Relaxed surfaces of Y2CH (R-3m)

Miller indices refer to the conventional cell with roughly a = 3.6 Å, c = 16.9 Å. A slab's termination, or an adsorbate's site, needn't be the most stable one. Unless it was free, the lattice is the bulk crystal's, which may come from another functional.

A (0001) slab (3 C, 3 H and 6 Y atoms), relaxed in PBEsol with the first 4 atoms held:
12
Lattice="3.5701 0 0 -1.785 3.0918 0 0 0 30.7857" pbc="T T F"
H 0 2.061 13.321
Y 1.785 1.031 14.849
C 0 0 16.157
Y 0 2.061 17.464
H 0 0 8.081
Y 0 2.061 9.1
C 1.785 1.031 10.516
Y 0 0 11.76
H 1.785 1.031 19.028
Y 0 0 20.502
C 0 2.061 21.888
Y 1.785 1.031 23.123

A (1 0 -1 10) slab (7 C, 7 H and 14 Y atoms), relaxed in PBEsol with the first 12 atoms held:
28
Lattice="3.5701 0 0 0 11.7633 0 0 0 26.3828" pbc="T T F"
Y 0 2.104 11.28
Y 1.785 7.879 11.473
H 1.785 0.464 12.122
C 0 6.346 12.122
Y 1.785 4.813 12.77
Y 0 10.588 12.964
H 0 3.173 13.612
C 1.785 9.055 13.612
Y 0 7.521 14.261
Y 1.785 1.533 14.454
C 0 0 15.103
H 1.785 5.882 15.103
H 0 3.794 7.992
Y 1.785 2.48 8.561
C 0 0.845 9.313
H 1.785 6.647 9.489
Y 1.785 11.179 9.764
Y 0 5.216 9.916
C 1.785 3.614 10.621
H 0 9.654 10.724
Y 1.785 10.205 15.74
Y 0 4.224 15.838
H 0 8.411 16.429
C 1.785 2.693 16.62
Y 0 1.189 17.26
Y 1.785 6.97 17.388
C 0 5.477 17.855
Y 1.785 3.999 18.611

A (10-17) slab (14 C, 14 H and 28 Y atoms), relaxed in PBEsol:
56
Lattice="3.5701 0 0 0 18.3529 0 0 0 28.6756" pbc="T T F"
H 0 4.841 7.972
Y 1.785 3.463 8.32
Y 0 12.613 8.307
C 0 1.762 8.833
C 1.785 11.01 8.8
Y 1.785 0.256 8.972
Y 0 9.478 9.028
H 1.785 7.819 9.647
H 0 16.984 9.735
Y 0 5.918 10.062
Y 1.785 15.145 10.105
C 1.785 4.302 10.526
C 0 13.507 10.496
Y 0 2.687 10.993
Y 1.785 11.895 11.003
H 0 10.053 11.34
H 1.785 0.854 11.362
Y 1.785 8.363 11.991
Y 0 17.548 12.006
C 0 6.741 12.402
C 1.785 15.923 12.415
Y 1.785 5.148 12.808
Y 0 14.323 12.822
H 0 3.391 13.406
H 1.785 12.577 13.401
Y 1.785 1.617 13.978
Y 0 10.794 13.985
C 0 0 14.338
C 1.785 9.176 14.338
Y 0 7.559 14.691
Y 1.785 16.736 14.698
H 1.785 5.776 15.275
H 0 14.962 15.269
Y 0 4.029 15.854
Y 1.785 13.205 15.868
C 1.785 2.43 16.26
C 0 11.611 16.274
Y 0 0.805 16.669
Y 1.785 9.99 16.685
H 0 8.3 17.335
H 1.785 17.499 17.314
Y 1.785 6.458 17.673
Y 0 15.666 17.683
C 1.785 14.05 18.15
C 0 4.845 18.18
Y 1.785 3.207 18.57
Y 0 12.435 18.614
H 0 1.368 18.941
H 1.785 10.534 19.028
Y 0 8.875 19.648
Y 1.785 18.097 19.704
C 0 16.591 19.843
C 1.785 7.343 19.876
Y 0 5.74 20.369
Y 1.785 14.89 20.356
H 0 13.511 20.703

A (10-14) slab (6 C, 6 H and 12 Y atoms), relaxed in PBEsol:
24
Lattice="3.5701 0 0 0 7.0112 0 0 0 27.9342" pbc="T T F"
Y 0 3.555 7.65
H 1.785 1.678 7.841
Y 0 6.796 7.849
C 1.785 5.064 7.879
H 0 3.449 10.074
Y 1.785 1.658 10.235
Y 1.785 5.327 10.22
C 0 6.981 10.219
Y 0 0.163 12.651
C 1.785 1.826 12.707
H 1.785 5.338 12.741
Y 0 3.48 12.792
Y 1.785 1.973 15.142
H 0 0.115 15.193
C 0 3.627 15.227
Y 1.785 5.29 15.284
Y 0 0.126 17.714
Y 0 3.795 17.699
C 1.785 5.483 17.716
H 1.785 2.004 17.86
C 0 0.389 20.055
H 0 3.776 20.093
Y 1.785 5.668 20.085
Y 1.785 1.899 20.284
